Relaxed structures from a DFT study of the aqueous equilibrium [WOF4(H2O)] ⇌ [WOF4(OH)]⁻ + H⁺

They can include metastable forms and fragments. Learned potentials proposed many of the starting structures.

A dissolved species (4 F, 2 H, 2 O and 1 W atoms, singlet), relaxed in B3LYP-D4 in a continuum of water:
9
pbc="F F F"
W 0.715 0.279 -0.306
F 0.57 1.273 1.287
F -0.537 1.449 -1.087
F 1.45 -1.128 0.704
F 0.329 -0.952 -1.677
O -1.205 -0.677 0.511
O 2.137 0.953 -0.928
H -1.413 -0.63 1.46
H -2.047 -0.567 0.036

A dissolved species (4 F, 2 H, 2 O and 1 W atoms, singlet), relaxed in B3LYP-D4 in a continuum of water:
9
pbc="F F F"
W -0.599 0.186 0.538
F 0.83 1.238 1.165
F -1.556 -1.056 -0.501
F 0.1 -1.249 1.535
F -0.88 1.459 -0.823
O -1.816 0.686 1.604
O 1.043 -0.521 -0.906
H 0.905 -0.459 -1.867
H 1.972 -0.283 -0.744

A dissolved species (4 F, 2 H, 2 O and 1 W atoms, singlet), relaxed in B3LYP-D4 in a continuum of water:
9
pbc="F F F"
W -0.725 -0.135 -0.371
F 0.508 -0.249 -1.791
F -0.643 1.739 -0.501
F -0.243 -1.882 0.136
F -1.493 0.076 1.337
O -2.136 -0.448 -1.252
O 1.189 0.28 0.823
H 1.729 1.064 0.623
H 1.814 -0.446 0.997

A dissolved species (4 F, 2 H, 2 O and 1 W atoms, singlet), relaxed in B3LYP-D4 in a continuum of water:
9
pbc="F F F"
W -0.711 -0.176 -0.38
F 0.524 -0.48 -1.768
F -0.514 1.675 -0.676
F -0.419 -1.949 0.185
F -1.366 0.212 1.34
O -2.165 -0.406 -1.217
O 1.254 0.135 0.765
H 1.304 0.798 1.475
H 2.093 0.192 0.276

A dissolved species (4 F, 2 H, 2 O and 1 W atoms, singlet), relaxed in B3LYP-D4 in a continuum of water:
9
pbc="F F F"
W -0.724 -0.126 -0.374
F 0.502 -0.29 -1.795
F -0.611 1.744 -0.543
F -0.274 -1.874 0.157
F -1.485 0.124 1.331
O -2.144 -0.428 -1.247
O 1.191 0.297 0.81
H 1.808 0.991 0.52
H 1.737 -0.437 1.141

A dissolved species with 12 outer waters (4 F, 26 H, 14 O and 1 W atoms, singlet), relaxed in B3LYP-D4 in a continuum of water:
45
pbc="F F F"
W -0.918 -2.244 -1.41
F -0.476 -1.584 -3.139
F -1.979 -0.715 -1.141
F 0.572 -3.392 -1.526
F -1.015 -2.619 0.433
O -2.132 -3.317 -1.928
O 0.651 -0.838 -0.773
H 0.467 0.151 -0.832
H 1.614 -0.99 -1.118
O 3.215 0.875 -3.412
H 2.244 1.035 -3.523
H 3.568 1.705 -3.057
O -3.856 -0.998 1.511
H -3.039 -0.671 1.955
H -4.484 -1.168 2.23
O 3.007 -1.217 -1.655
H 3.21 -0.442 -2.233
H 3.659 -1.218 -0.911
O 0.133 1.737 -0.919
H -0.665 1.914 -0.344
H 0.845 2.292 -0.566
O 2.895 -2.759 2.148
H 2.173 -2.09 2.208
H 3.18 -2.909 3.062
O -1.923 4.689 1.718
H -1.967 3.761 1.385
H -2.637 4.749 2.37
O -1.566 0.128 2.598
H -1.605 0.373 3.535
H -0.659 -0.237 2.453
O -4.391 1.15 -0.12
H -5.141 1.656 0.227
H -4.316 0.359 0.471
O 0.973 -0.754 2.008
H 0.876 -0.804 1.03
H 1.513 0.037 2.161
O 4.67 -1.454 0.508
H 4.906 -0.619 0.939
H 4.082 -1.919 1.154
O -1.951 2.118 0.72
H -1.794 1.46 1.439
H -2.832 1.862 0.351
O 0.478 1.18 -3.628
H 0.26 1.463 -2.712
H 0.157 0.264 -3.67

A dissolved species with 12 outer waters (4 F, 26 H, 14 O and 1 W atoms, singlet), relaxed in B3LYP-D4 in a continuum of water:
45
pbc="F F F"
W -0.879 -0.525 -2.048
F 0.193 -2.061 -2.274
F 0.16 0.335 -3.372
F -1.532 -1.256 -0.441
F -1.502 1.166 -1.504
O -2.189 -0.968 -3.043
O 0.811 0.008 -0.735
H 0.74 0.845 -0.178
H 1.763 -0.03 -1.131
O 1.242 3.511 -1.548
H 0.895 3.127 -0.709
H 1.16 4.47 -1.442
O -1.77 1.644 1.978
H -1.742 0.69 2.217
H -2.571 1.754 1.41
O 2.484 -3.595 0.272
H 2.679 -4.325 0.878
H 1.87 -3.005 0.767
O -1.573 -1.065 2.628
H -0.7 -1.343 2.255
H -1.511 -1.224 3.582
O 3.145 -0.085 -1.753
H 3.5 0.836 -1.694
H 3.73 -0.667 -1.207
O 3.823 2.564 -1.61
H 2.919 2.967 -1.621
H 4.257 2.895 -2.411
O 0.521 2.155 0.743
H 1.186 2.254 1.442
H -0.355 2.005 1.211
O -3.819 -2.137 1.415
H -3.021 -1.777 1.872
H -4.486 -2.236 2.111
O 0.889 -1.675 1.511
H 1.526 -1.256 2.111
H 0.873 -1.089 0.719
O 4.58 -1.914 -0.299
H 3.868 -2.555 -0.048
H 4.929 -1.583 0.542
O -4.651 -0.47 -0.601
H -4.337 -1.093 0.102
H -4.117 -0.68 -1.383
O -3.988 1.995 0.382
H -4.756 2.283 0.898
H -4.247 1.114 0.007

A dissolved species (4 F, 1 H, 2 O and 1 W atoms, charge -1, singlet), relaxed in B3LYP-D4 in a continuum of water:
8
pbc="F F F"
W -0.261 -0.096 -0.237
F 1.387 -0.927 0.564
F -0.391 -1.79 -1.156
F -1.179 -0.982 1.191
F 0.907 0.408 -1.667
O -1.668 0.63 -0.909
O 0.204 1.401 0.828
H 1 1.356 1.386

A dissolved species (4 F, 1 H, 2 O and 1 W atoms, charge -1, singlet), relaxed in B3LYP-D4 in a continuum of water:
8
pbc="F F F"
W 0.099 -0.125 -0.224
F 0.915 -0.387 -1.965
F 0.398 1.817 -0.604
F 1.895 -0.085 0.436
F -1.53 0.123 -1.198
O -0.161 -1.793 0.103
O -0.633 0.537 1.398
H -0.982 -0.089 2.054

A dissolved species with 12 outer waters (4 F, 25 H, 14 O and 1 W atoms, charge -1, singlet), relaxed in B3LYP-D4 in a continuum of water:
44
pbc="F F F"
W -0.871 -1.728 1.876
F 0.993 -1.682 2.265
F -0.933 -0.163 3.194
F -2.794 -1.59 1.934
F -1.087 -2.731 3.513
O -0.789 -0.421 0.536
O -0.794 -3.092 0.836
H -0.973 0.577 0.63
O 2.813 -2.365 -1.222
H 2.513 -1.472 -0.946
H 2.323 -2.533 -2.059
O -3.871 0.963 1.079
H -3.611 0.091 1.428
H -3.028 1.46 1.029
O 1.365 -2.812 -3.585
H 0.794 -2.011 -3.729
H 1.935 -2.856 -4.368
O -4.345 0.438 -1.585
H -4.222 0.668 -0.63
H -4.312 1.287 -2.052
O -2.08 -1.122 -1.918
H -2.886 -0.554 -1.866
H -1.603 -0.934 -1.086
O 1.774 0.156 -0.561
H 0.889 -0.127 -0.258
H 2.141 0.669 0.2
O 0.343 2.147 2.921
H -0.095 1.3 3.176
H 0.304 2.722 3.7
O -0.236 -0.631 -3.887
H -0.935 -0.767 -3.2
H 0.28 0.148 -3.572
O 2.68 1.526 1.639
H 3.179 2.338 1.465
H 1.878 1.807 2.147
O -1.292 2.1 0.773
H -1.02 2.627 0.006
H -0.705 2.361 1.524
O 4.087 -0.558 2.833
H 3.621 0.209 2.43
H 4.983 -0.236 3.009
O 1.306 1.467 -2.898
H 0.779 2.258 -2.71
H 1.497 1.067 -2.011

A dissolved species with 12 outer waters (4 F, 25 H, 14 O and 1 W atoms, charge -1, singlet), relaxed in B3LYP-D4 in a continuum of water:
44
pbc="F F F"
W -0.685 -0.905 -0.892
F -1.308 -1.965 0.566
F -2.634 -0.411 -1.108
F -0.469 0.063 -2.537
F -1.255 -2.388 -1.995
O -0.53 0.607 0.159
O 0.972 -1.418 -0.814
H -1.231 1.175 0.66
O 0.812 -2.852 -4.729
H 1.374 -3.031 -3.94
H 1.416 -2.926 -5.482
O 1.86 -2.252 1.867
H 2.812 -1.992 1.825
H 1.539 -2.094 0.961
O 0.675 -0.311 3.38
H 1.085 -1.021 2.821
H 1.023 0.518 3.018
O 3.456 0.047 -0.59
H 2.725 -0.557 -0.82
H 2.986 0.803 -0.163
O 4.468 -1.385 1.516
H 4.761 -0.767 2.203
H 4.188 -0.812 0.757
O -4.647 2.725 0.598
H -4.701 3.683 0.731
H -3.799 2.457 1.022
O 1.888 2.003 0.584
H 1.036 1.528 0.482
H 2.02 2.077 1.542
O 2.283 -3.336 -2.408
H 3.213 -3.076 -2.49
H 1.893 -2.677 -1.798
O -2.185 1.896 1.592
H -2.204 1.233 2.345
H -1.735 2.68 1.947
O -2.034 -0.048 3.391
H -2.29 0.138 4.307
H -1.052 -0.192 3.415
O -1.268 2.901 -2.443
H -0.806 2.051 -2.524
H -2.2 2.633 -2.26
O -3.822 1.905 -1.932
H -3.46 1.03 -1.68
H -4.173 2.265 -1.084
